Relaxed structures from a DFT study of interstitial C at the asymmetric 33.6° grain boundary (-2 -13 5)/(-3 -3 2) (Σ33) in bcc Mo

They can include metastable forms and reference structures, such as a clean host or a free molecule. Learned potentials proposed many of the starting structures, and made any amorphous part.

The boundary with its guest (C2Mo280), relaxed in r2SCAN:
282
Lattice="10.4499 0 -0.002 0 13.3676 -0.0073 4.3974 5.9398 31.9039" pbc="T T T"
Mo 2.843 9.281 0.115
Mo 8.069 9.277 0.105
Mo 3.329 1.119 0.337
Mo 8.559 1.111 0.337
Mo 3.801 6.319 0.567
Mo 9.025 6.312 0.57
Mo 4.267 11.512 0.784
Mo 9.494 11.503 0.782
Mo 4.753 3.349 1.005
Mo 9.984 3.347 1.006
Mo 5.222 8.538 1.228
Mo 10.445 8.534 1.233
Mo 5.703 0.372 1.449
Mo 0.481 0.371 1.454
Mo 0.96 5.569 1.682
Mo 6.179 5.572 1.688
Mo 1.417 10.766 1.916
Mo 6.643 10.771 1.911
Mo 1.902 2.608 2.133
Mo 7.131 2.596 2.117
Mo 2.363 7.789 2.351
Mo 7.591 7.788 2.353
Mo 2.851 13 2.581
Mo 8.078 12.991 2.566
Mo 3.335 4.832 2.819
Mo 8.569 4.816 2.801
Mo 3.783 10.031 3.02
Mo 9.014 10.019 3.019
Mo 4.273 1.855 3.233
Mo 9.512 1.857 3.242
Mo 9.959 7.04 3.492
Mo 4.739 7.055 3.487
Mo 10.441 12.246 3.686
Mo 5.211 12.254 3.687
Mo 5.721 4.056 3.901
Mo 10.943 4.085 3.945
Mo 0.927 9.277 4.143
Mo 6.162 9.296 4.124
Mo 1.433 1.129 4.346
Mo 6.658 1.099 4.329
Mo 1.88 6.291 4.592
Mo 7.101 6.254 4.63
Mo 2.348 11.525 4.843
Mo 7.578 11.512 4.839
Mo 8.106 3.341 4.995
Mo 2.866 3.378 5.038
Mo 3.281 8.571 5.238
Mo 8.532 8.553 5.259
Mo 9.063 13.715 5.45
Mo 3.808 13.77 5.492
Mo 4.382 5.51 5.742
Mo 9.513 5.488 5.728
Mo 9.908 10.736 5.926
Mo 4.657 10.811 5.923
Mo 5.214 2.6 6.104
Mo 10.482 2.624 6.181
Mo 5.609 8.026 6.343
Mo 10.885 7.825 6.368
C 6.277 6.039 6.571
Mo 0.936 13.006 6.551
Mo 6.152 13.014 6.555
Mo 1.499 4.787 6.934
Mo 7.769 1.849 7.085
Mo 1.846 9.972 7.055
Mo 7.084 10.004 7.068
Mo 2.441 1.97 7.185
Mo 8.022 7.039 7.336
Mo 2.844 7.091 7.354
Mo 6.795 4.249 7.504
Mo 8.44 12.41 7.749
Mo 3.2 12.473 7.78
Mo 9.379 9.113 8.338
Mo 4.135 9.168 8.335
Mo 10.551 6.337 8.437
Mo 5.296 6.364 8.431
Mo 10.321 14.511 8.376
Mo 5.169 14.742 8.356
Mo 5.452 11.505 8.619
Mo 10.677 11.472 8.612
Mo 3.998 4.057 8.683
Mo 9.276 4.078 8.714
Mo 7.823 1.902 9.624
Mo 2.632 1.832 9.686
Mo 2.613 6.243 9.675
Mo 7.85 6.279 9.722
Mo 2.692 10.824 9.746
Mo 7.925 10.809 9.748
Mo 6.517 8.587 10.025
Mo 11.747 8.589 10.009
Mo 11.633 4.008 10.107
Mo 6.384 4.067 10.201
Mo 6.592 13.07 10.329
Mo 11.807 13.049 10.356
Mo 10.26 15.252 10.947
Mo 4.998 6.315 10.974
Mo 10.242 6.308 10.962
Mo 5.075 10.712 11.023
Mo 10.299 10.708 11.022
Mo 5.027 15.247 10.965
Mo 3.619 8.505 11.531
Mo 8.847 8.507 11.534
Mo 8.908 13.016 11.529
Mo 3.585 4.063 11.564
Mo 8.827 4.068 11.559
Mo 3.69 13 11.56
Mo 2.156 6.304 12.252
Mo 7.387 6.308 12.27
Mo 2.215 10.744 12.318
Mo 7.442 10.756 12.316
Mo 2.193 15.23 12.286
Mo 7.425 15.238 12.272
Mo 5.988 4.078 12.931
Mo 11.213 4.079 12.905
Mo 6.005 8.522 12.908
Mo 11.23 8.52 12.907
Mo 6.02 12.997 12.943
Mo 11.239 12.991 12.953
Mo 4.549 6.299 13.598
Mo 9.776 6.301 13.596
Mo 4.579 10.749 13.623
Mo 9.801 10.752 13.621
Mo 4.566 15.226 13.609
Mo 9.789 15.226 13.602
Mo 3.139 4.08 14.268
Mo 8.368 4.079 14.268
Mo 3.146 8.519 14.255
Mo 8.373 8.524 14.259
Mo 3.164 12.992 14.271
Mo 8.388 12.997 14.264
Mo 6.934 6.305 14.941
Mo 12.158 6.299 14.935
Mo 6.952 10.756 14.951
Mo 12.178 10.754 14.953
Mo 6.948 15.216 14.954
Mo 12.17 15.222 14.953
Mo 5.518 4.076 15.609
Mo 10.743 4.077 15.612
Mo 5.52 8.527 15.61
Mo 10.745 8.528 15.609
Mo 5.536 12.985 15.623
Mo 10.762 12.986 15.623
Mo 4.079 6.304 16.285
Mo 9.305 6.304 16.285
Mo 4.096 10.762 16.299
Mo 9.321 10.763 16.298
Mo 4.098 15.213 16.296
Mo 9.323 15.214 16.299
Mo 2.672 4.068 16.955
Mo 7.893 4.074 16.954
Mo 2.664 8.536 16.955
Mo 7.889 8.534 16.957
Mo 2.683 12.991 16.973
Mo 7.907 12.985 16.967
Mo 6.454 6.293 17.644
Mo 11.677 6.298 17.637
Mo 6.469 10.766 17.649
Mo 6.473 15.211 17.64
Mo 11.702 15.21 17.64
Mo 11.695 10.771 17.653
Mo 5.052 4.064 18.306
Mo 10.275 4.064 18.299
Mo 5.04 8.538 18.287
Mo 10.262 8.541 18.285
Mo 5.066 12.989 18.312
Mo 10.293 12.991 18.31
Mo 3.602 6.299 18.955
Mo 8.822 6.293 18.965
Mo 3.611 10.77 19.001
Mo 8.836 10.767 19
Mo 3.628 15.211 19.003
Mo 8.853 15.212 18.977
Mo 7.416 4.052 19.636
Mo 12.648 4.06 19.622
Mo 7.4 8.534 19.592
Mo 12.627 8.546 19.59
Mo 7.454 12.982 19.638
Mo 12.685 12.986 19.656
Mo 11.151 6.29 20.348
Mo 6.014 15.222 20.349
Mo 11.256 15.227 20.344
Mo 5.933 6.273 20.379
Mo 5.995 10.783 20.374
Mo 11.222 10.785 20.377
Mo 9.815 4.042 20.943
Mo 4.542 8.582 20.886
Mo 9.767 8.578 20.885
Mo 4.599 12.982 20.946
Mo 9.843 12.975 20.934
Mo 4.581 4.038 20.961
Mo 3.034 6.241 21.552
Mo 8.249 6.22 21.579
Mo 8.457 15.223 21.707
Mo 3.208 15.282 21.801
Mo 3.095 10.701 21.899
Mo 8.324 10.703 21.883
Mo 6.917 8.481 22.16
Mo 12.149 8.466 22.162
Mo 6.991 13.011 22.186
Mo 12.228 13.047 22.233
Mo 12.209 17.458 22.222
Mo 7.018 17.388 22.284
Mo 5.566 15.212 23.194
Mo 10.843 15.233 23.225
Mo 4.164 7.818 23.296
Mo 9.389 7.785 23.289
Mo 4.52 4.779 23.532
Mo 9.546 12.926 23.477
Mo 4.29 12.952 23.471
Mo 9.672 4.548 23.552
Mo 10.706 10.122 23.573
Mo 5.463 10.177 23.57
Mo 11.641 6.817 24.128
Mo 6.401 6.88 24.159
Mo 8.046 15.041 24.404
Mo 11.998 12.199 24.554
Mo 6.82 12.251 24.572
Mo 12.4 17.32 24.723
Mo 7.758 9.286 24.84
Mo 7.072 17.441 24.823
Mo 12.995 9.318 24.853
Mo 13.343 14.503 24.974
C 8.57 13.268 25.324
Mo 8.689 6.276 25.353
Mo 13.906 6.284 25.357
Mo 3.956 11.464 25.54
Mo 9.233 11.263 25.565
Mo 4.359 16.666 25.727
Mo 9.628 16.69 25.804
Mo 10.184 8.479 25.985
Mo 4.933 8.554 25.982
Mo 5.329 13.802 26.18
Mo 10.459 13.78 26.166
Mo 11.033 5.52 26.416
Mo 5.778 5.575 26.458
Mo 6.31 10.737 26.649
Mo 11.56 10.719 26.67
Mo 6.735 15.948 26.913
Mo 11.975 15.912 26.87
Mo 7.263 7.778 27.069
Mo 12.493 7.765 27.065
Mo 7.741 13.036 27.278
Mo 12.962 12.999 27.316
Mo 8.183 18.191 27.579
Mo 13.408 18.161 27.562
Mo 8.679 9.994 27.784
Mo 13.914 10.013 27.765
Mo 3.898 15.205 27.962
Mo 9.12 15.234 28.007
Mo 4.401 7.044 28.222
Mo 9.63 7.036 28.221
Mo 10.102 12.235 28.421
Mo 4.882 12.25 28.416
Mo 5.329 17.433 28.666
Mo 10.568 17.435 28.675
Mo 5.827 9.271 28.889
Mo 11.058 9.259 28.888
Mo 6.272 14.474 29.107
Mo 11.506 14.458 29.089
Mo 6.763 6.299 29.342
Mo 11.99 6.29 29.327
Mo 7.251 11.502 29.555
Mo 12.478 11.501 29.557
Mo 7.71 16.694 29.791
Mo 12.939 16.682 29.774
Mo 8.198 8.519 29.997
Mo 13.424 8.524 29.992
Mo 8.662 13.718 30.22
Mo 13.882 13.721 30.226
Mo 9.138 18.917 30.459
Mo 14.36 18.919 30.454
Mo 4.397 10.756 30.675
Mo 9.619 10.752 30.68
Mo 4.857 15.943 30.902
Mo 10.088 15.941 30.903
Mo 5.347 7.787 31.126
Mo 10.575 7.778 31.124
Mo 5.816 12.978 31.338
Mo 11.04 12.971 31.341
Mo 6.282 18.179 31.571
Mo 11.512 18.171 31.571
Mo 6.772 10.013 31.803
Mo 11.998 10.009 31.793
